Relaxed surfaces of SrInCuS3 (Cmcm)

Miller indices refer to the conventional cell with roughly a = 3.9 Å, b = 12.7 Å, c = 10.0 Å. A slab's termination, or an adsorbate's site, needn't be the most stable one. Unless it was free, the lattice is the bulk crystal's, which may come from another functional.

A (011) slab (6 Cu, 6 In, 18 S and 6 Sr atoms), relaxed in r2SCAN+rVV10:
36
Lattice="3.8712 0 0 0 16.143 0 0 0 27.7416" pbc="T T F"
Cu 0 3.004 7.973
S 1.936 4.123 8.276
S 0 0.716 8.483
S 1.936 8.161 9.268
In 1.936 1.877 9.705
Sr 0 5.641 9.907
In 0 9.833 9.916
S 1.936 11.6 9.866
Sr 0 13.843 10.32
S 0 2.848 11.396
S 1.936 15.665 11.461
Cu 1.936 7.97 11.564
Cu 0 0.657 12.044
S 1.936 5.795 12.388
S 0 9.118 12.418
S 0 13.046 13.282
Sr 1.936 2.784 13.718
In 0 6.761 13.871
In 1.936 14.833 13.871
Sr 1.936 10.739 14.023
S 0 0.477 14.46
S 0 4.404 15.324
S 1.936 7.727 15.353
Cu 0 12.865 15.697
Cu 1.936 5.552 16.178
S 0 10.674 16.345
S 1.936 14 16.281
Sr 0 15.822 17.421
In 0 3.69 17.825
Sr 0 7.881 17.835
S 1.936 1.922 17.876
In 1.936 11.645 18.037
S 1.936 5.361 18.474
S 0 12.806 19.258
S 1.936 9.399 19.466
Cu 0 10.518 19.769

A (132) slab (10 Cu, 10 In, 30 S and 10 Sr atoms), relaxed in r2SCAN+rVV10:
60
Lattice="8.5805 0 0 -3.341 11.5525 0 0 0 26.7241" pbc="T T F"
S 0.591 2.099 7.273
S 4.404 9.25 7.295
Sr 3.376 2.494 7.982
S 0.346 10.992 8.248
Cu 7.233 1.871 8.35
S 5.905 3.727 8.436
In 0.085 4.2 8.573
S 2.422 5.269 8.587
In 2.587 10.065 8.608
S -0.798 6.593 8.709
Sr -2.537 11.074 8.821
Sr 4.874 6.858 8.984
Cu 1.223 7.185 9.256
S 6.844 0.428 10.016
Cu 3.847 0.108 10.374
S 2.599 8.346 10.531
S 3.341 2.324 10.892
In 5.915 2.921 10.882
Cu -0.861 5.861 10.942
S -0.109 3.62 11.06
In 0 8.571 11.085
S -2.463 9.14 11.198
Sr 2.385 5.294 11.622
S 5.328 5.491 11.694
S 0.668 10.65 12.437
Sr 3.718 10.767 12.657
S -0.089 6.83 12.948
Cu -1.669 10.447 12.982
S 5.883 2.123 13.315
S 0.799 0.992 13.41
In 3.341 1.558 13.362
In 5.961 7.334 13.362
Cu 5.01 4.221 13.742
S 3.43 7.837 13.776
Sr -0.377 3.9 14.067
S 2.673 4.017 14.287
S -1.987 9.177 15.03
Sr 0.956 9.374 15.102
S 5.804 5.527 15.526
In 3.341 6.097 15.639
S 3.45 11.048 15.664
In 0.767 0.195 15.842
S 3.341 0.791 15.832
Cu 4.202 8.807 15.782
S 0.742 6.321 16.193
Cu 2.835 3.007 16.35
S -0.162 2.687 16.708
Cu 2.118 7.483 17.468
Sr -1.533 7.81 17.74
Sr 5.878 3.593 17.903
S 4.139 8.074 18.015
In 0.754 4.603 18.116
S 0.919 9.398 18.137
In 3.256 10.468 18.151
S -2.564 10.94 18.288
Cu 8.029 1.244 18.374
S 2.995 3.675 18.476
Sr 3.306 0.621 18.742
S -1.063 5.418 19.429
S 6.091 1.016 19.451

A (130) slab (8 Cu, 8 In, 24 S and 8 Sr atoms), relaxed in r2SCAN+rVV10:
48
Lattice="8.5805 0 0 0 10.0484 0 0 0 26.2077" pbc="T T F"
Cu 5.149 7.536 7.975
S 2.738 7.536 8.108
Sr 8.377 7.536 8.276
S 5.792 5.508 8.443
S 5.792 9.564 8.443
S 0.825 0.491 9.077
S 0.825 4.534 9.077
In 3.384 5.057 9.063
In 3.384 10.016 9.063
S 4.004 2.512 9.299
Sr 7.008 2.512 9.338
Cu 1.677 2.512 9.846
Cu 2.44 7.536 10.435
S 0.097 7.536 11.114
Sr 5.709 7.536 11.051
S 3.282 5.629 11.552
S 3.282 9.443 11.552
In 0.71 5.025 11.681
In 0.71 10.047 11.681
S 6.743 0.557 11.9
S 6.743 4.467 11.9
S 1.39 2.512 12.222
Sr 4.351 2.512 12.256
Cu 7.659 2.512 12.73
Cu 8.325 7.536 13.477
Sr 3.052 7.536 13.952
S 6.013 7.536 13.986
S 0.66 5.581 14.307
S 0.66 9.492 14.307
In 6.694 0.001 14.526
In 6.694 5.023 14.526
S 4.121 0.605 14.656
S 4.121 4.419 14.656
S 7.306 2.512 15.094
Sr 1.694 2.512 15.157
Cu 4.964 2.512 15.772
Cu 5.727 7.536 16.361
Sr 0.395 7.536 16.869
S 3.4 7.536 16.909
In 4.019 0.032 17.144
In 4.019 4.992 17.144
S 6.579 5.515 17.13
S 6.579 9.558 17.13
S 1.611 0.484 17.765
S 1.611 4.54 17.765
Sr 7.607 2.512 17.932
S 4.665 2.512 18.1
Cu 2.254 2.512 18.233

A (023) slab (16 Cu, 16 In, 48 S and 16 Sr atoms), relaxed in r2SCAN+rVV10 with the first 38 atoms held:
96
Lattice="7.7423 0 0 1.9356 21.4507 0 0 0 27.2369" pbc="T T F"
S 3.871 10.789 11.825
S 7.742 10.789 11.825
S 3.871 14.967 11.834
S 7.742 14.967 11.834
S 3.871 4.476 11.959
S 7.742 4.476 11.959
In 1.936 16.744 12.139
In 5.807 16.744 12.139
S 1.936 7.56 12.319
S 5.807 7.56 12.319
S 3.871 18.52 12.443
S 7.742 18.52 12.443
S 1.936 1.247 12.453
S 5.807 1.247 12.453
Sr 1.936 12.759 12.869
Sr 5.807 12.759 12.869
Cu 3.871 2.438 13.084
Cu 7.742 2.438 13.084
In 3.871 8.809 13.618
In 7.742 8.809 13.618
Cu 3.871 15.18 14.153
Cu 7.742 15.18 14.153
Sr 1.936 4.859 14.367
Sr 5.807 4.859 14.367
S 1.936 16.37 14.784
S 5.807 16.37 14.784
S 1.936 20.549 14.794
S 5.807 20.549 14.794
S 1.936 10.058 14.918
S 5.807 10.058 14.918
In 1.936 0.874 15.098
In 5.807 0.874 15.098
S 3.871 13.141 15.278
S 7.742 13.141 15.278
S 3.871 2.65 15.403
S 7.742 2.65 15.403
S 3.871 6.829 15.412
S 7.742 6.829 15.412
Cu 7.741 4.498 8.217
Cu 3.88 4.154 8.452
In 9.614 21.406 8.556
S 1.97 5.31 8.677
S 5.773 5.327 8.666
S 1.962 9.297 8.818
S 5.834 9.299 8.819
S 5.798 12.759 8.945
S 1.925 12.762 8.952
Sr 3.867 15.019 9.012
Sr 7.72 15.022 9.011
S 7.542 20.374 8.96
S 7.728 2.357 9.068
S 3.94 20.404 9.077
In 3.879 11.016 9.205
In 7.753 11.015 9.207
S 3.863 2.047 9.312
S 1.925 17.052 9.441
Cu 3.825 18.242 9.423
Cu 7.775 18.249 9.447
S 5.794 17.107 9.476
Sr 3.871 7.019 10.001
Sr 7.743 6.989 10.034
In 1.992 3.284 10.51
In 5.738 3.289 10.507
Cu 1.931 9.557 11.109
Cu 5.806 9.557 11.109
Sr 5.811 20.717 11.365
Sr 1.937 20.545 11.785
Sr 3.87 18.524 15.452
Sr 7.738 18.352 15.871
Cu 1.941 8.061 16.128
Cu 5.808 8.061 16.128
In 1.879 14.334 16.726
In 5.876 14.329 16.73
Sr 3.871 10.629 17.203
Sr 7.743 10.599 17.236
S 5.82 0.511 17.761
S 1.946 0.566 17.796
Cu 1.982 20.827 17.814
Cu 5.774 20.819 17.79
S 7.751 15.571 17.925
In 3.86 6.602 18.03
In 7.734 6.602 18.032
Sr 3.894 2.596 18.225
Sr 7.746 2.599 18.225
S 3.885 15.261 18.169
S 1.866 18.664 18.16
S 1.946 4.856 18.285
S 5.816 4.859 18.292
S 6.007 18.695 18.277
S 1.909 8.321 18.419
S 5.779 8.318 18.418
S 1.901 12.308 18.56
S 5.84 12.291 18.571
In 3.935 17.662 18.681
Cu 7.733 13.464 18.785
Cu 3.873 13.12 19.02
